Relaxed structures: Pd6SbTe2

Biaxial strain was applied to Pd6SbTe2 in the (001) plane. Positive strain is tensile. Indices refer to the conventional cell of the ordered crystal (I4mm). The atoms and the rest of the lattice relaxed, so that the only stress is the imposed one.

Pd6SbTe2 (I4mm), unstable to distortion according to a learned potential, relaxed in r2SCAN+rVV10:
{"group": "I4mm", "cell": {"a": 4.086, "c": 20.304}, "sites": [["Pd", "2a", 0, 0, 0.0008], ["Pd", "2a", 0, 0, 0.6973], ["Pd", "4b", 0, 0.5, 0.0959], ["Pd", "4b", 0, 0.5, 0.4064], ["Sb", "2a", 0, 0, 0.5028], ["Te", "2a", 0, 0, 0.1853], ["Te", "2a", 0, 0, 0.825]]}

Pd6SbTe2 (I4mm), -1% biaxial strain in the (001) plane, relaxed in r2SCAN:
{"group": "I4mm", "cell": {"a": 4.083, "c": 20.546}, "sites": [["Pd", "2a", 0, 0, 0.0006], ["Pd", "2a", 0, 0, 0.6981], ["Pd", "4b", 0, 0.5, 0.0958], ["Pd", "4b", 0, 0.5, 0.4064], ["Sb", "2a", 0, 0, 0.5028], ["Te", "2a", 0, 0, 0.1843], ["Te", "2a", 0, 0, 0.8255]]}

Pd6SbTe2 (I4mm), -1% biaxial strain in the (001) plane, relaxed in PBEsol:
{"group": "I4mm", "cell": {"a": 4.024, "c": 20.519}, "sites": [["Pd", "2a", 0, 0, 0.0005], ["Pd", "2a", 0, 0, 0.698], ["Pd", "4b", 0, 0.5, 0.0967], ["Pd", "4b", 0, 0.5, 0.4053], ["Sb", "2a", 0, 0, 0.503], ["Te", "2a", 0, 0, 0.1865], ["Te", "2a", 0, 0, 0.8237]]}

Pd6SbTe2 (I4mm), -1% biaxial strain in the (001) plane, relaxed in r2SCAN+rVV10:
{"group": "I4mm", "cell": {"a": 4.045, "c": 20.558}, "sites": [["Pd", "2a", 0, 0, 0.0005], ["Pd", "2a", 0, 0, 0.6981], ["Pd", "4b", 0, 0.5, 0.0961], ["Pd", "4b", 0, 0.5, 0.4058], ["Sb", "2a", 0, 0, 0.503], ["Te", "2a", 0, 0, 0.1858], ["Te", "2a", 0, 0, 0.8243]]}

Pd6SbTe2 (I4mm), -1% biaxial strain in the (001) plane, relaxed in HSE06:
{"group": "I4mm", "cell": {"a": 4.072, "c": 20.488}, "sites": [["Pd", "2a", 0, 0, 0.0002], ["Pd", "2a", 0, 0, 0.6996], ["Pd", "4b", 0, 0.5, 0.0958], ["Pd", "4b", 0, 0.5, 0.406], ["Sb", "2a", 0, 0, 0.5032], ["Te", "2a", 0, 0, 0.1822], ["Te", "2a", 0, 0, 0.8267]]}

Pd6SbTe2 (I4mm), -0.5% biaxial strain in the (001) plane, relaxed in r2SCAN:
{"group": "I4mm", "cell": {"a": 4.104, "c": 20.42}, "sites": [["Pd", "2a", 0, 0, 0.0007], ["Pd", "2a", 0, 0, 0.6977], ["Pd", "4b", 0, 0.5, 0.0957], ["Pd", "4b", 0, 0.5, 0.4066], ["Sb", "2a", 0, 0, 0.5027], ["Te", "2a", 0, 0, 0.1841], ["Te", "2a", 0, 0, 0.8258]]}

Pd6SbTe2 (I4mm), -0.5% biaxial strain in the (001) plane, relaxed in PBEsol:
{"group": "I4mm", "cell": {"a": 4.044, "c": 20.383}, "sites": [["Pd", "2a", 0, 0, 0.0006], ["Pd", "2a", 0, 0, 0.6976], ["Pd", "4b", 0, 0.5, 0.0966], ["Pd", "4b", 0, 0.5, 0.4055], ["Sb", "2a", 0, 0, 0.5029], ["Te", "2a", 0, 0, 0.1862], ["Te", "2a", 0, 0, 0.824]]}

Pd6SbTe2 (I4mm), -0.5% biaxial strain in the (001) plane, relaxed in r2SCAN+rVV10:
{"group": "I4mm", "cell": {"a": 4.066, "c": 20.43}, "sites": [["Pd", "2a", 0, 0, 0.0006], ["Pd", "2a", 0, 0, 0.6977], ["Pd", "4b", 0, 0.5, 0.096], ["Pd", "4b", 0, 0.5, 0.4061], ["Sb", "2a", 0, 0, 0.5029], ["Te", "2a", 0, 0, 0.1856], ["Te", "2a", 0, 0, 0.8246]]}

Pd6SbTe2 (I4mm), -0.5% biaxial strain in the (001) plane, relaxed in HSE06:
{"group": "I4mm", "cell": {"a": 4.093, "c": 20.373}, "sites": [["Pd", "2a", 0, 0, 0.0003], ["Pd", "2a", 0, 0, 0.6992], ["Pd", "4b", 0, 0.5, 0.0957], ["Pd", "4b", 0, 0.5, 0.4063], ["Sb", "2a", 0, 0, 0.5032], ["Te", "2a", 0, 0, 0.182], ["Te", "2a", 0, 0, 0.827]]}

Pd6SbTe2 (I4mm), +0.5% biaxial strain in the (001) plane, relaxed in r2SCAN:
{"group": "I4mm", "cell": {"a": 4.145, "c": 20.171}, "sites": [["Pd", "2a", 0, 0, 0.001], ["Pd", "2a", 0, 0, 0.6968], ["Pd", "4b", 0, 0.5, 0.0955], ["Pd", "4b", 0, 0.5, 0.4072], ["Sb", "2a", 0, 0, 0.5025], ["Te", "2a", 0, 0, 0.1836], ["Te", "2a", 0, 0, 0.8264]]}

Pd6SbTe2 (I4mm), +0.5% biaxial strain in the (001) plane, relaxed in PBEsol:
{"group": "I4mm", "cell": {"a": 4.085, "c": 20.12}, "sites": [["Pd", "2a", 0, 0, 0.0009], ["Pd", "2a", 0, 0, 0.6968], ["Pd", "4b", 0, 0.5, 0.0963], ["Pd", "4b", 0, 0.5, 0.4061], ["Sb", "2a", 0, 0, 0.5027], ["Te", "2a", 0, 0, 0.1856], ["Te", "2a", 0, 0, 0.8247]]}

Pd6SbTe2 (I4mm), +0.5% biaxial strain in the (001) plane, relaxed in r2SCAN+rVV10:
{"group": "I4mm", "cell": {"a": 4.107, "c": 20.18}, "sites": [["Pd", "2a", 0, 0, 0.0009], ["Pd", "2a", 0, 0, 0.6968], ["Pd", "4b", 0, 0.5, 0.0958], ["Pd", "4b", 0, 0.5, 0.4066], ["Sb", "2a", 0, 0, 0.5027], ["Te", "2a", 0, 0, 0.185], ["Te", "2a", 0, 0, 0.8253]]}

Pd6SbTe2 (I4mm), +0.5% biaxial strain in the (001) plane, relaxed in HSE06:
{"group": "I4mm", "cell": {"a": 4.134, "c": 20.137}, "sites": [["Pd", "2a", 0, 0, 0.0005], ["Pd", "2a", 0, 0, 0.6984], ["Pd", "4b", 0, 0.5, 0.0954], ["Pd", "4b", 0, 0.5, 0.4069], ["Sb", "2a", 0, 0, 0.5031], ["Te", "2a", 0, 0, 0.1815], ["Te", "2a", 0, 0, 0.8276]]}

Pd6SbTe2 (I4mm), +1% biaxial strain in the (001) plane, relaxed in r2SCAN:
{"group": "I4mm", "cell": {"a": 4.166, "c": 20.045}, "sites": [["Pd", "2a", 0, 0, 0.0011], ["Pd", "2a", 0, 0, 0.6964], ["Pd", "4b", 0, 0.5, 0.0953], ["Pd", "4b", 0, 0.5, 0.4075], ["Sb", "2a", 0, 0, 0.5025], ["Te", "2a", 0, 0, 0.1833], ["Te", "2a", 0, 0, 0.8267]]}

Pd6SbTe2 (I4mm), +1% biaxial strain in the (001) plane, relaxed in PBEsol:
{"group": "I4mm", "cell": {"a": 4.105, "c": 19.995}, "sites": [["Pd", "2a", 0, 0, 0.001], ["Pd", "2a", 0, 0, 0.6963], ["Pd", "4b", 0, 0.5, 0.0962], ["Pd", "4b", 0, 0.5, 0.4064], ["Sb", "2a", 0, 0, 0.5026], ["Te", "2a", 0, 0, 0.1854], ["Te", "2a", 0, 0, 0.8251]]}

Pd6SbTe2 (I4mm), +1% biaxial strain in the (001) plane, relaxed in r2SCAN+rVV10:
{"group": "I4mm", "cell": {"a": 4.127, "c": 20.054}, "sites": [["Pd", "2a", 0, 0, 0.001], ["Pd", "2a", 0, 0, 0.6964], ["Pd", "4b", 0, 0.5, 0.0956], ["Pd", "4b", 0, 0.5, 0.4069], ["Sb", "2a", 0, 0, 0.5026], ["Te", "2a", 0, 0, 0.1848], ["Te", "2a", 0, 0, 0.8256]]}

Pd6SbTe2 (I4mm), +1% biaxial strain in the (001) plane, relaxed in HISS:
{"group": "I4mm", "cell": {"a": 4.148, "c": 19.962}, "sites": [["Pd", "2a", 0, 0, 0.0006], ["Pd", "2a", 0, 0, 0.6983], ["Pd", "4b", 0, 0.5, 0.095], ["Pd", "4b", 0, 0.5, 0.4073], ["Sb", "2a", 0, 0, 0.5033], ["Te", "2a", 0, 0, 0.1803], ["Te", "2a", 0, 0, 0.8286]]}

Pd6SbTe2 (I4mm), +1% biaxial strain in the (001) plane, relaxed in HSE06:
{"group": "I4mm", "cell": {"a": 4.154, "c": 20.01}, "sites": [["Pd", "2a", 0, 0, 0.0007], ["Pd", "2a", 0, 0, 0.6979], ["Pd", "4b", 0, 0.5, 0.0952], ["Pd", "4b", 0, 0.5, 0.4072], ["Sb", "2a", 0, 0, 0.5031], ["Te", "2a", 0, 0, 0.1812], ["Te", "2a", 0, 0, 0.8279]]}

Pd6SbTe2 (I4mm), +1% biaxial strain in the (001) plane, other dimensions held, relaxed in r2SCAN:
{"group": "I4mm", "cell": {"a": 4.166, "c": 20.295}, "sites": [["Pd", "2a", 0, 0, 0.001], ["Pd", "2a", 0, 0, 0.697], ["Pd", "4b", 0, 0.5, 0.0951], ["Pd", "4b", 0, 0.5, 0.4077], ["Sb", "2a", 0, 0, 0.5025], ["Te", "2a", 0, 0, 0.1822], ["Te", "2a", 0, 0, 0.8272]]}

Pd6SbTe2 (I4mm), +1% biaxial strain in the (001) plane, other dimensions held, relaxed in PBEsol:
{"group": "I4mm", "cell": {"a": 4.105, "c": 20.249}, "sites": [["Pd", "2a", 0, 0, 0.0009], ["Pd", "2a", 0, 0, 0.697], ["Pd", "4b", 0, 0.5, 0.096], ["Pd", "4b", 0, 0.5, 0.4066], ["Sb", "2a", 0, 0, 0.5027], ["Te", "2a", 0, 0, 0.1842], ["Te", "2a", 0, 0, 0.8255]]}

Pd6SbTe2 (I4mm), +1% biaxial strain in the (001) plane, other dimensions held, relaxed in r2SCAN+rVV10:
{"group": "I4mm", "cell": {"a": 4.127, "c": 20.302}, "sites": [["Pd", "2a", 0, 0, 0.001], ["Pd", "2a", 0, 0, 0.697], ["Pd", "4b", 0, 0.5, 0.0954], ["Pd", "4b", 0, 0.5, 0.4072], ["Sb", "2a", 0, 0, 0.5027], ["Te", "2a", 0, 0, 0.1837], ["Te", "2a", 0, 0, 0.8261]]}

Pd6SbTe2 (I4mm), +1% biaxial strain in the (001) plane, other dimensions held, relaxed in HSE06:
{"group": "I4mm", "cell": {"a": 4.154, "c": 20.257}, "sites": [["Pd", "2a", 0, 0, 0.0006], ["Pd", "2a", 0, 0, 0.6985], ["Pd", "4b", 0, 0.5, 0.095], ["Pd", "4b", 0, 0.5, 0.4074], ["Sb", "2a", 0, 0, 0.5031], ["Te", "2a", 0, 0, 0.1801], ["Te", "2a", 0, 0, 0.8285]]}
